Relaxed structures from a DFT study of an adatom of F on free-standing monolayer 1T-ZrS2

They can include metastable forms and reference structures, such as a clean host or a free molecule. Learned potentials proposed many of the starting structures, and made any amorphous part.

A slab (FS72Zr36, charge +2, net moment 1 μB), relaxed in HSE06:
109
Lattice="22.0655 0 0 -11.0328 19.1093 0 0 0 19" pbc="T T F"
S -1.813 13.755 7.238
S 0.072 16.993 7.245
S -3.704 10.548 7.348
S 0.024 10.552 7.323
S 1.932 13.786 7.28
S -3.675 16.968 7.338
S 9.194 1.107 7.388
S 12.929 1.098 7.375
S 3.732 10.589 7.401
S -5.565 13.727 7.391
S 3.807 17.005 7.398
S 7.279 4.218 7.52
S 10.979 4.257 7.478
S 14.724 4.256 7.493
S -1.861 7.376 7.487
S 1.812 7.355 7.536
S 5.501 7.375 7.547
S 9.135 7.409 7.549
S 12.833 7.442 7.509
S 16.526 7.413 7.49
S 7.386 10.639 7.528
S 14.668 10.614 7.51
S 5.623 13.841 7.478
S 16.655 1.083 7.589
S 11.018 10.657 7.587
S 5.366 0.918 7.737
S 18.42 4.226 7.675
S 12.867 13.837 7.702
S 9.267 13.957 7.74
S -7.39 16.953 7.735
S 7.542 17.043 7.75
S 3.466 4.112 7.826
S -0.072 4.209 7.818
S 20.4 1.071 8.164
S 11.18 17.378 8.45
Zr -1.735 15.89 8.646
Zr -3.61 12.673 8.716
Zr 0.06 12.733 8.654
Zr 1.899 15.915 8.705
Zr 0.05 19.083 8.72
Zr -1.85 9.592 8.793
Zr 1.862 9.579 8.808
Zr 3.716 12.751 8.799
Zr -5.334 15.73 8.8
Zr -3.563 19.074 8.807
Zr 14.709 0 8.853
S 2.011 1.027 8.918
Zr 5.593 3.189 8.914
Zr 12.863 3.186 8.863
Zr 11.013 6.359 8.943
Zr 14.672 6.38 8.929
Zr 16.537 9.537 8.892
Zr 5.518 9.575 8.907
Zr 5.546 15.943 8.947
Zr 9.23 3.159 8.95
Zr 16.482 3.218 9.018
Zr 3.682 6.407 8.985
Zr 7.347 6.385 9.037
Zr 18.322 6.404 8.997
Zr -0.112 6.528 9.035
Zr 9.189 9.548 8.971
Zr 12.853 9.529 8.978
Zr 14.726 12.654 8.992
Zr 7.37 12.756 8.979
Zr 11.019 12.703 9.118
Zr 18.321 0.039 9.178
Zr 12.922 15.771 9.298
Zr 20.067 3.264 9.357
Zr 1.575 3.55 9.446
Zr 9.199 15.945 9.363
Zr -6.994 18.635 9.438
S 0.045 14.838 10.106
Zr 21.795 0.123 10.194
S -1.776 11.717 10.168
S 1.831 11.718 10.189
S -3.504 14.78 10.179
S 3.633 14.852 10.246
S -1.72 17.962 10.162
S 1.817 17.999 10.193
S 11.037 2.041 10.274
S 7.354 2.06 10.34
S 14.62 2.096 10.343
S 12.846 5.277 10.342
S -3.66 8.589 10.319
S -0.01 8.646 10.331
S 3.655 8.553 10.341
S -5.397 11.673 10.287
S 5.472 11.687 10.328
S 5.497 5.228 10.421
S 9.187 5.261 10.387
S 16.481 5.358 10.415
S 7.315 8.492 10.401
S 11.017 8.464 10.396
S 14.725 8.492 10.364
S 5.371 18.023 10.425
S 3.24 1.765 10.512
S -1.926 5.542 10.545
S 9.151 11.63 10.456
S 12.928 11.623 10.454
S -7.072 14.749 10.49
S 7.253 14.814 10.52
S -5.032 17.785 10.508
S 18.184 2.182 10.629
S 1.803 5.612 10.649
S 11.054 14.729 10.672
S 8.786 17.962 10.95
S -0.2 2.563 10.997
S -8.253 17.186 11.166
F -10.304 18.87 11.762

A slab (FS72Zr36, charge +1), relaxed in HSE06:
109
Lattice="22.0655 0 0 -11.0328 19.1093 0 0 0 19" pbc="T T F"
S 1.952 1.127 7.347
S 16.439 1.126 7.343
S 9.195 13.674 7.341
S 20.228 1.028 7.36
S 0.027 4.252 7.396
S 14.681 4.258 7.448
S 18.364 4.252 7.393
S -1.837 7.434 7.399
S 1.859 7.428 7.426
S 16.532 7.429 7.423
S -3.679 10.616 7.41
S 0.004 10.615 7.411
S 3.69 10.602 7.424
S 7.361 10.584 7.446
S 11.029 10.585 7.446
S 14.7 10.603 7.423
S -5.512 13.802 7.4
S -1.838 13.806 7.412
S 1.837 13.801 7.399
S 5.525 13.778 7.391
S 12.865 13.779 7.392
S -7.336 17.007 7.396
S -3.67 17.005 7.429
S -0.006 17.005 7.427
S 3.661 17.006 7.393
S 7.387 17.005 7.359
S 11.005 17.004 7.359
S 5.543 1.082 7.454
S 9.194 1.081 7.466
S 12.846 1.082 7.45
S 3.709 4.258 7.453
S 7.366 4.252 7.49
S 11.022 4.252 7.487
S 5.534 7.421 7.463
S 9.194 7.419 7.486
S 12.855 7.422 7.46
Zr 0.158 0.091 8.656
Zr 18.231 0.092 8.655
Zr 9.195 15.743 8.654
Zr -1.838 3.192 8.776
Zr -3.671 6.38 8.826
Zr -0.004 6.381 8.829
Zr -5.511 9.558 8.846
Zr -1.838 9.56 8.841
Zr 1.836 9.558 8.848
Zr -7.343 12.74 8.827
Zr -3.673 12.738 8.842
Zr -0.003 12.738 8.842
Zr 3.667 12.74 8.826
Zr -9.187 15.921 8.776
Zr -5.509 15.915 8.831
Zr 1.834 15.915 8.828
Zr 5.511 15.922 8.773
Zr 3.738 0 8.874
Zr 7.372 0.002 8.888
Zr 11.018 0.002 8.886
Zr 14.652 0 8.869
Zr 1.869 3.237 8.873
Zr 5.533 3.194 8.918
Zr 9.195 3.19 8.931
Zr 12.858 3.194 8.913
Zr 16.521 3.237 8.868
Zr 3.688 6.384 8.885
Zr 7.36 6.368 8.929
Zr 11.03 6.368 8.927
Zr 14.702 6.384 8.88
Zr 5.51 9.541 8.881
Zr 9.195 9.538 8.91
Zr 12.88 9.541 8.879
Zr 7.326 12.689 8.865
Zr 11.064 12.689 8.866
Zr -1.838 15.92 8.851
S 9.195 18.048 10.065
S -0.007 2.083 10.208
S 18.396 2.084 10.206
S -1.838 5.28 10.245
S -7.38 14.877 10.245
S 3.705 14.877 10.243
S 7.387 14.889 10.203
S 11.002 14.889 10.205
S -9.233 18.062 10.208
S 5.556 18.062 10.205
S 3.666 2.117 10.309
S 7.354 2.11 10.346
S 11.037 2.11 10.343
S 14.724 2.117 10.304
S 1.822 5.315 10.3
S 5.504 5.315 10.344
S 12.887 5.314 10.34
S 16.568 5.315 10.295
S -3.671 8.488 10.272
S -0.005 8.488 10.273
S 3.665 8.503 10.309
S 7.346 8.504 10.34
S 11.045 8.504 10.339
S 14.725 8.502 10.307
S -5.518 11.686 10.272
S -1.837 11.678 10.275
S 1.843 11.687 10.272
S 5.504 11.692 10.295
S 9.195 11.692 10.301
S 12.886 11.691 10.295
S -3.685 14.86 10.275
S 0.011 14.861 10.274
S -5.52 18.029 10.302
S -1.837 18.031 10.313
S 1.845 18.029 10.298
S 9.196 5.31 10.364
F 9.201 18.048 11.659

A slab (FS72Zr36, charge +1), relaxed in HSE06:
109
Lattice="22.0655 0 0 -11.0328 19.1093 0 0 0 19" pbc="T T F"
S -0.024 10.592 7.827
S 3.678 10.582 7.813
S -1.874 13.795 7.83
S 1.812 13.787 7.774
S 5.524 13.754 7.771
S -0.029 17.006 7.818
S 3.641 17.017 7.775
S 7.382 16.998 7.825
S 5.533 1.079 7.912
S 9.196 1.084 7.874
S 12.858 1.088 7.87
S 16.505 1.099 7.873
S 0.004 4.215 7.948
S 14.728 4.248 7.935
S 3.701 4.25 7.909
S 7.373 4.256 7.905
S 11.046 4.261 7.913
S -1.85 7.407 7.889
S 1.837 7.406 7.864
S 5.537 7.42 7.869
S 9.214 7.436 7.911
S 12.879 7.438 7.928
S 16.549 7.42 7.922
S -3.699 10.607 7.879
S 7.372 10.589 7.865
S 11.042 10.636 7.938
S 14.698 10.627 7.925
S -5.546 13.806 7.895
S 9.206 13.752 7.881
S -3.701 16.998 7.87
S 1.908 1.1 7.957
S 18.412 4.211 7.961
S 12.85 13.842 7.97
S -7.382 17.004 7.955
S 20.297 0.97 8.099
S 10.983 17.09 8.11
Zr 5.464 15.893 9.128
Zr 18.252 0.017 9.245
Zr -0.017 12.731 9.231
Zr 3.647 12.726 9.201
Zr 1.813 15.905 9.203
Zr 7.398 0.006 9.312
Zr 11.028 -0.002 9.289
Zr 9.209 3.196 9.339
Zr 12.867 3.193 9.35
Zr -3.672 6.37 9.347
Zr -0.002 6.383 9.314
Zr 3.704 6.404 9.307
Zr 7.372 6.378 9.336
Zr 9.197 9.547 9.348
Zr -5.516 9.557 9.34
Zr -1.846 9.555 9.3
Zr 1.828 9.555 9.254
Zr 5.512 9.551 9.282
Zr -3.682 12.735 9.303
Zr 7.321 12.695 9.282
Zr 9.134 15.798 9.265
Zr -5.507 15.917 9.322
Zr -1.843 15.916 9.26
Zr 3.624 19.103 9.289
Zr 3.796 0.008 9.402
Zr 0.241 0.14 9.417
Zr -1.828 3.187 9.426
Zr 5.556 3.208 9.362
Zr 16.536 3.212 9.402
Zr 1.904 3.284 9.4
Zr 11.038 6.374 9.361
Zr 14.709 6.378 9.361
Zr 12.876 9.551 9.363
Zr -7.354 12.747 9.354
Zr 11.047 12.715 9.411
Zr -9.189 15.935 9.434
S 3.667 14.856 10.615
S 0.009 8.512 10.724
S 3.668 8.52 10.72
S -1.824 11.686 10.711
S 1.834 11.69 10.664
S 5.472 11.69 10.691
S 7.252 14.849 10.681
S -3.657 14.861 10.73
S 0.01 14.852 10.667
S -1.82 18.026 10.726
S 1.83 18.003 10.696
S 5.469 17.966 10.679
S 7.385 2.118 10.769
S 11.036 2.1 10.758
S 14.694 2.081 10.767
S 18.368 2.061 10.784
S 3.732 2.157 10.804
S -1.824 5.329 10.798
S 5.525 5.339 10.767
S 9.196 5.311 10.779
S 12.874 5.304 10.79
S 16.556 5.314 10.805
S 1.86 5.373 10.785
S -3.664 8.501 10.761
S 7.335 8.508 10.754
S 11.028 8.498 10.79
S 14.719 8.499 10.79
S -5.503 11.686 10.765
S 9.144 11.683 10.768
S 12.878 11.681 10.811
S -7.331 14.867 10.805
S 10.965 14.879 10.796
S -5.45 18.036 10.79
S 0.081 2.21 10.85
S -9.078 18.08 10.854
S 8.548 17.696 11.115
F 10.035 18.523 11.229

A slab (FS72Zr36, net moment 1 μB), relaxed in HSE06:
109
Lattice="22.0655 0 0 -11.0328 19.1093 0 0 0 19" pbc="T T F"
S 9.171 1.043 7.235
S 12.897 1.041 7.232
S 11.032 4.232 7.19
S 14.76 4.218 7.246
S 5.483 7.416 7.23
S 9.183 7.438 7.187
S 12.884 7.439 7.19
S 16.58 7.42 7.234
S -3.669 10.62 7.225
S -0.002 10.609 7.225
S 3.665 10.624 7.219
S 14.716 10.645 7.235
S 7.352 10.653 7.23
S -1.846 13.805 7.225
S 1.844 13.807 7.224
S 0.001 16.977 7.224
S 7.303 4.214 7.253
S -1.815 7.4 7.291
S 1.815 7.398 7.292
S 11.036 10.678 7.253
S -5.532 13.832 7.285
S 5.533 13.839 7.291
S -3.713 16.984 7.285
S 3.718 16.981 7.289
S 5.43 1.03 7.406
S 16.637 1.024 7.399
S 3.602 4.186 7.413
S 18.465 4.19 7.399
S 9.209 13.898 7.412
S 12.856 13.892 7.406
S 0.005 4.18 7.488
S -7.417 17.022 7.479
S 7.415 17.016 7.487
S 20.427 0.946 7.898
S 1.642 0.954 7.904
S 11.028 17.211 7.904
Zr 9.194 3.182 8.638
Zr 12.875 3.182 8.633
Zr 7.352 6.37 8.631
Zr 11.034 6.369 8.604
Zr 14.715 6.369 8.634
Zr -5.514 9.555 8.649
Zr 5.514 9.556 8.636
Zr 9.192 9.558 8.631
Zr 12.874 9.557 8.638
Zr 0.003 12.738 8.647
Zr 0.001 19.107 8.647
Zr -3.669 6.365 8.72
Zr 3.669 6.366 8.726
Zr -1.837 9.552 8.672
Zr 1.84 9.553 8.671
Zr -7.355 12.748 8.72
Zr -3.676 12.738 8.67
Zr 3.68 12.74 8.67
Zr 7.355 12.749 8.725
Zr -1.837 15.924 8.669
Zr 1.842 15.924 8.671
Zr -3.685 19.106 8.72
Zr 3.686 19.105 8.719
Zr 5.514 3.184 8.791
Zr 16.553 3.183 8.776
Zr 0.002 6.367 8.796
Zr 11.033 12.742 8.79
Zr -5.517 15.925 8.776
Zr 5.52 15.925 8.795
Zr -1.83 3.183 8.997
Zr 1.832 3.183 9.016
Zr -9.193 15.932 8.998
Zr 9.193 15.931 9.016
Zr -7.362 19.105 8.999
Zr 7.361 19.103 8.996
Zr -11.026 19.106 9.901
S 7.418 2.129 10.145
S 11.037 2.128 10.072
S 14.656 2.132 10.139
S 9.208 5.317 10.054
S 12.86 5.315 10.054
S 5.558 5.356 10.144
S 16.514 5.351 10.139
S -3.685 8.527 10.113
S 3.691 8.533 10.108
S 7.359 8.491 10.064
S 11.032 8.476 10.054
S 14.708 8.488 10.073
S 0.002 8.556 10.143
S 5.489 11.647 10.107
S 9.173 11.619 10.143
S 12.898 11.621 10.145
S -5.488 11.652 10.113
S -1.828 11.684 10.096
S 1.83 11.684 10.094
S -3.627 14.834 10.138
S 3.624 14.831 10.141
S 0 14.852 10.096
S -1.801 18.036 10.112
S 1.806 18.038 10.112
S -1.872 5.442 10.268
S 1.874 5.449 10.275
S -7.247 14.766 10.262
S 7.251 14.762 10.274
S -5.378 18.003 10.263
S 5.384 18.009 10.267
S 3.787 2.179 10.367
S 18.283 2.184 10.351
S 11.04 14.741 10.366
S -0.005 2.516 10.595
S -8.841 17.844 10.591
S 8.852 17.856 10.594
F -11.018 19.101 11.813

A slab (FS72Zr36, charge -1), relaxed in r2SCAN+rVV10:
109
Lattice="22.0701 0 0 -11.035 19.1132 0 0 0 19" pbc="T T F"
S 9.177 1.051 7.248
S 12.895 1.051 7.246
S 11.036 4.241 7.22
S 5.499 7.423 7.246
S 9.19 7.437 7.221
S 12.881 7.437 7.219
S 16.573 7.423 7.244
S -3.671 10.624 7.231
S 0.002 10.614 7.232
S 3.675 10.624 7.233
S 7.358 10.643 7.248
S 14.714 10.642 7.245
S -1.843 13.809 7.233
S 1.846 13.809 7.233
S 0.002 16.984 7.234
S 7.319 4.226 7.266
S 14.752 4.226 7.264
S -1.821 7.409 7.284
S 1.824 7.409 7.285
S 11.036 10.664 7.266
S -5.529 13.833 7.286
S 5.533 13.832 7.288
S -3.707 16.989 7.288
S 3.71 16.988 7.287
S 5.45 1.038 7.384
S 16.624 1.038 7.38
S 0.003 4.197 7.44
S 3.624 4.2 7.382
S 18.449 4.201 7.379
S 9.21 13.878 7.383
S 12.862 13.877 7.381
S -7.399 17.016 7.442
S 7.403 17.015 7.442
S 1.655 0.955 7.836
S 20.419 0.956 7.833
S 11.036 17.205 7.835
Zr 11.036 -0.001 8.667
Zr 9.195 3.183 8.668
Zr 12.878 3.183 8.666
Zr -3.668 6.368 8.728
Zr 3.669 6.367 8.73
Zr 7.353 6.371 8.668
Zr 11.036 6.372 8.652
Zr 14.719 6.371 8.665
Zr -5.515 9.558 8.664
Zr -1.837 9.556 8.681
Zr 1.84 9.556 8.682
Zr 5.517 9.557 8.667
Zr 9.195 9.561 8.668
Zr 12.878 9.561 8.666
Zr -3.678 12.744 8.682
Zr 0.001 12.743 8.666
Zr 3.681 12.745 8.685
Zr -7.354 12.753 8.731
Zr 7.355 12.752 8.734
Zr -1.839 15.93 8.685
Zr 1.843 15.929 8.685
Zr -3.686 19.108 8.732
Zr 3.688 19.108 8.73
Zr 5.512 3.182 8.788
Zr 16.56 3.182 8.783
Zr 0.001 6.367 8.783
Zr 11.036 12.749 8.788
Zr -5.521 15.931 8.786
Zr 5.524 15.933 8.786
Zr 18.406 -0.001 8.949
Zr -1.831 3.179 8.947
Zr 1.832 3.178 8.949
Zr -9.198 15.937 8.946
Zr 9.201 15.936 8.95
Zr -7.367 19.111 8.955
Zr 0.002 0.002 9.852
S 11.037 2.126 10.107
S 9.206 5.315 10.1
S 12.867 5.315 10.099
S -3.684 8.527 10.128
S 3.687 8.528 10.131
S 7.359 8.495 10.108
S 11.037 8.485 10.1
S 14.714 8.495 10.105
S -5.492 11.659 10.13
S -1.83 11.686 10.115
S 1.832 11.686 10.116
S 5.495 11.659 10.133
S 0.002 14.857 10.117
S -1.806 18.043 10.133
S 1.811 18.044 10.132
S 7.406 2.13 10.165
S 14.668 2.13 10.162
S 5.547 5.349 10.164
S 16.526 5.349 10.161
S 0.001 8.548 10.151
S 9.178 11.637 10.165
S 12.896 11.637 10.163
S -3.632 14.84 10.154
S 3.635 14.841 10.154
S 3.765 2.174 10.343
S 18.306 2.176 10.338
S -1.867 5.427 10.257
S 1.868 5.429 10.259
S -7.269 14.783 10.261
S 7.272 14.785 10.262
S 11.037 14.765 10.341
S -5.401 18.018 10.262
S 5.404 18.019 10.26
S 0 2.511 10.549
S 8.867 17.863 10.549
S -8.863 17.857 10.551
F 0.006 0.006 11.781

A slab (FS72Zr36, charge -1), relaxed in r2SCAN+rVV10:
109
Lattice="22.0701 0 0 -11.035 19.1132 0 0 0 19" pbc="T T F"
S 7.345 4.219 7.838
S 11.044 4.219 7.832
S 5.486 7.441 7.84
S 9.195 7.435 7.789
S 12.905 7.442 7.835
S 7.336 10.644 7.842
S 11.056 10.645 7.842
S 9.194 1.008 7.911
S 3.673 4.245 7.919
S 14.72 4.246 7.909
S 3.632 10.646 7.916
S 14.76 10.649 7.916
S 9.197 13.811 7.923
S 5.454 1.007 7.987
S 12.938 1.007 7.977
S 1.761 7.407 7.986
S 16.633 7.409 7.98
S -3.646 10.619 7.995
S -0.031 10.618 7.995
S -5.504 13.834 7.999
S -1.839 13.805 7.995
S 1.826 13.832 7.994
S 5.503 13.886 7.987
S 12.89 13.888 7.992
S -3.697 16.963 7.997
S 0.017 16.962 7.991
S -1.838 7.389 8.09
S -7.397 17.013 8.099
S 3.72 17.011 8.089
S 1.67 0.969 8.268
S 16.725 0.968 8.259
S -0.165 4.148 8.265
S 18.561 4.148 8.259
S 7.363 17.184 8.267
S 11.032 17.184 8.272
S 20.233 1.062 8.417
Zr 7.358 6.372 9.237
Zr 11.035 6.372 9.233
Zr 9.197 9.557 9.239
Zr 5.528 3.181 9.346
Zr 9.197 3.183 9.272
Zr 12.865 3.181 9.335
Zr 3.679 6.382 9.346
Zr 14.714 6.382 9.338
Zr 5.515 9.558 9.279
Zr 12.878 9.558 9.277
Zr 7.346 12.736 9.349
Zr 1.867 3.203 9.394
Zr 16.527 3.202 9.384
Zr -5.508 9.553 9.389
Zr 1.83 9.553 9.391
Zr -3.678 12.744 9.441
Zr 0.001 12.744 9.439
Zr 11.046 12.736 9.352
Zr -7.355 12.755 9.397
Zr 3.678 12.754 9.391
Zr -1.839 15.928 9.439
Zr 9.196 15.894 9.397
Zr -3.688 19.108 9.391
Zr 0.009 19.108 9.384
Zr 14.75 0.027 9.539
Zr 0.004 6.33 9.546
Zr 18.389 6.329 9.541
Zr -1.839 9.534 9.478
Zr -5.54 15.942 9.485
Zr 1.862 15.943 9.475
Zr 5.558 15.948 9.548
Zr 3.642 0.026 9.553
Zr 12.834 15.948 9.555
Zr 18.511 0.07 10.085
Zr 21.95 0.071 10.09
Zr 20.231 3.05 10.084
S 5.568 5.339 10.741
S 9.198 5.328 10.685
S 12.826 5.337 10.733
S 7.374 8.485 10.69
S 11.019 8.484 10.687
S 9.196 11.622 10.744
S 7.392 2.156 10.774
S 11.005 2.155 10.768
S 3.721 8.509 10.776
S 14.672 8.507 10.772
S 5.527 11.638 10.777
S 12.865 11.636 10.779
S -5.533 11.67 10.847
S 1.856 11.672 10.846
S -1.836 18.073 10.843
S 3.784 2.186 10.882
S 14.609 2.185 10.87
S 1.943 5.372 10.88
S 16.448 5.37 10.872
S -3.71 8.531 10.907
S 0.031 8.532 10.909
S -1.838 11.692 10.887
S 7.355 14.746 10.882
S 11.035 14.746 10.887
S -7.34 14.821 10.916
S 3.662 14.823 10.908
S -3.666 14.861 10.889
S -0.008 14.862 10.885
S -5.468 18.063 10.913
S 1.793 18.063 10.903
S -1.84 5.404 11.109
S -9.115 18.007 11.117
S 5.436 18.008 11.108
F 20.229 1.066 11.189
S 0.393 2.354 11.211
S 17.996 2.355 11.205
S 9.195 17.6 11.211

A slab (FS72Zr36, charge -1), relaxed in HSE06:
109
Lattice="22.0655 0 0 -11.0328 19.1093 0 0 0 19" pbc="T T F"
S 12.887 1.051 7.243
S 11.03 4.239 7.219
S 5.495 7.417 7.239
S 9.189 7.437 7.216
S 12.882 7.443 7.226
S -0.006 10.611 7.232
S 3.669 10.62 7.217
S 7.359 10.641 7.236
S -1.854 13.808 7.249
S 1.838 13.806 7.222
S -0.009 16.979 7.237
S 9.167 1.047 7.259
S 7.314 4.22 7.271
S 14.75 4.23 7.265
S -1.823 7.41 7.294
S 1.82 7.404 7.285
S 16.571 7.429 7.259
S -3.675 10.627 7.254
S 14.715 10.648 7.273
S 11.04 10.667 7.275
S -5.532 13.833 7.324
S 5.533 13.831 7.272
S -3.715 16.984 7.317
S 3.707 16.986 7.276
S 5.447 1.032 7.409
S 16.62 1.04 7.378
S 3.622 4.195 7.393
S 18.447 4.205 7.387
S 9.216 13.876 7.388
S 12.867 13.877 7.414
S 7.407 17.014 7.439
S 0.003 4.194 7.45
S -7.396 17.011 7.479
S 20.421 0.954 7.848
S 1.655 0.951 7.863
S 11.041 17.205 7.861
Zr 11.033 6.372 8.643
Zr 5.514 9.558 8.644
Zr 11.033 -0.002 8.663
Zr 9.192 3.182 8.666
Zr 12.873 3.182 8.657
Zr -3.667 6.368 8.733
Zr 3.668 6.367 8.723
Zr 7.351 6.372 8.656
Zr 14.715 6.373 8.667
Zr -5.513 9.558 8.683
Zr -1.837 9.555 8.688
Zr 1.839 9.555 8.669
Zr 9.191 9.56 8.657
Zr 12.875 9.56 8.676
Zr -3.678 12.742 8.707
Zr 0 12.741 8.657
Zr 3.679 12.742 8.66
Zr 7.354 12.752 8.715
Zr -1.84 15.926 8.697
Zr 1.84 15.926 8.669
Zr 3.687 19.104 8.715
Zr 5.513 3.184 8.795
Zr 16.554 3.184 8.778
Zr 0.001 6.366 8.782
Zr 11.034 12.746 8.796
Zr -7.352 12.752 8.762
Zr -5.52 15.929 8.82
Zr 5.522 15.928 8.765
Zr -3.686 19.104 8.752
Zr 18.399 0 8.941
Zr 3.668 -0.001 8.977
Zr -1.831 3.179 8.95
Zr 1.833 3.179 8.959
Zr -9.196 15.935 8.979
Zr 9.198 15.936 8.951
Zr -0.003 0.003 9.865
S 11.036 2.127 10.094
S 14.661 2.128 10.145
S 9.203 5.318 10.084
S 12.86 5.313 10.085
S -3.68 8.525 10.132
S 0.007 8.55 10.142
S 3.687 8.532 10.108
S 7.352 8.496 10.084
S 11.027 8.481 10.088
S 14.708 8.489 10.108
S -5.488 11.653 10.149
S -1.819 11.683 10.116
S 1.837 11.685 10.092
S 5.489 11.657 10.102
S 3.634 14.835 10.126
S 0.01 14.852 10.106
S -1.798 18.041 10.135
S 1.812 18.037 10.112
S 7.409 2.137 10.166
S 16.519 5.346 10.154
S 5.547 5.357 10.153
S 9.165 11.631 10.151
S 12.885 11.629 10.174
S -3.623 14.837 10.171
S 7.259 14.777 10.241
S 5.396 18.012 10.238
S 3.769 2.185 10.347
S 18.294 2.176 10.326
S -1.866 5.43 10.254
S 1.87 5.435 10.253
S -7.267 14.779 10.287
S 11.024 14.758 10.346
S -5.395 18.019 10.282
S -0.003 2.515 10.548
S 8.851 17.856 10.541
S -8.863 17.859 10.567
F 22.051 0.005 11.784

A slab (FS72Zr36, charge -2, net moment 1 μB), relaxed in r2SCAN+rVV10:
109
Lattice="22.0701 0 0 -11.035 19.1132 0 0 0 19" pbc="T T F"
S 7.349 4.217 7.84
S 11.046 4.217 7.838
S 5.492 7.44 7.829
S 9.198 7.433 7.79
S 12.905 7.44 7.832
S 7.339 10.64 7.832
S 11.058 10.641 7.836
S 9.198 1.009 7.91
S 3.678 4.243 7.912
S 14.718 4.244 7.915
S 3.634 10.645 7.909
S 14.762 10.645 7.909
S 9.199 13.81 7.908
S 5.46 1.008 7.983
S 12.935 1.009 7.983
S 1.765 7.409 7.975
S 16.63 7.409 7.978
S -3.647 10.618 7.989
S -0.028 10.618 7.985
S -5.5 13.831 7.983
S -1.838 13.806 7.992
S 1.826 13.831 7.981
S 5.503 13.885 7.976
S 12.893 13.885 7.979
S -3.691 16.965 7.99
S 0.017 16.966 7.992
S -1.837 7.391 8.075
S -7.393 17.011 8.085
S 3.718 17.011 8.081
S 1.679 0.971 8.247
S 16.718 0.971 8.247
S -0.157 4.145 8.249
S 18.554 4.148 8.248
S 11.031 17.177 8.25
S 7.368 17.178 8.25
S 20.233 1.061 8.386
Zr 7.359 6.373 9.24
Zr 11.036 6.373 9.241
Zr 9.197 9.556 9.24
Zr 5.531 3.18 9.345
Zr 9.198 3.182 9.281
Zr 12.865 3.18 9.346
Zr 3.683 6.383 9.34
Zr 14.714 6.384 9.343
Zr 5.517 9.559 9.278
Zr 12.879 9.559 9.279
Zr 7.35 12.734 9.339
Zr 11.046 12.734 9.341
Zr 1.87 3.201 9.393
Zr 16.527 3.201 9.392
Zr -5.504 9.552 9.391
Zr 1.833 9.552 9.387
Zr -7.352 12.75 9.388
Zr -3.674 12.74 9.436
Zr 0.003 12.74 9.436
Zr 3.68 12.749 9.386
Zr -1.836 15.923 9.437
Zr 9.198 15.893 9.398
Zr -3.683 19.104 9.393
Zr 0.011 19.104 9.395
Zr 3.648 0.021 9.541
Zr 14.749 0.021 9.54
Zr 0.006 6.331 9.532
Zr 18.393 6.331 9.534
Zr -1.835 9.536 9.473
Zr -5.534 15.936 9.474
Zr 1.861 15.935 9.473
Zr 5.556 15.942 9.535
Zr 12.841 15.942 9.538
Zr 18.514 0.063 10.055
Zr 21.954 0.064 10.055
Zr 20.235 3.047 10.054
S 5.568 5.335 10.74
S 9.198 5.327 10.698
S 12.83 5.335 10.741
S 7.376 8.484 10.691
S 11.021 8.484 10.694
S 9.199 11.622 10.739
S 7.391 2.152 10.781
S 11.007 2.153 10.779
S 3.722 8.505 10.777
S 14.675 8.505 10.777
S 5.529 11.636 10.781
S 12.868 11.636 10.782
S -5.531 11.667 10.845
S 1.86 11.667 10.843
S -1.835 18.067 10.848
S 3.785 2.178 10.878
S 14.613 2.178 10.878
S 1.944 5.372 10.877
S 16.455 5.37 10.877
S -3.704 8.526 10.907
S 0.034 8.525 10.904
S -1.835 11.688 10.894
S 7.354 14.742 10.878
S 11.043 14.743 10.878
S -7.339 14.82 10.908
S 3.669 14.82 10.904
S -3.665 14.857 10.887
S -0.006 14.857 10.89
S -5.469 18.056 10.914
S 1.798 18.056 10.914
F 20.234 1.058 11.15
S -1.835 5.394 11.096
S -9.118 18.004 11.101
S 5.447 18.003 11.1
S 0.393 2.348 11.202
S 18.006 2.347 11.198
S 9.199 17.595 11.21
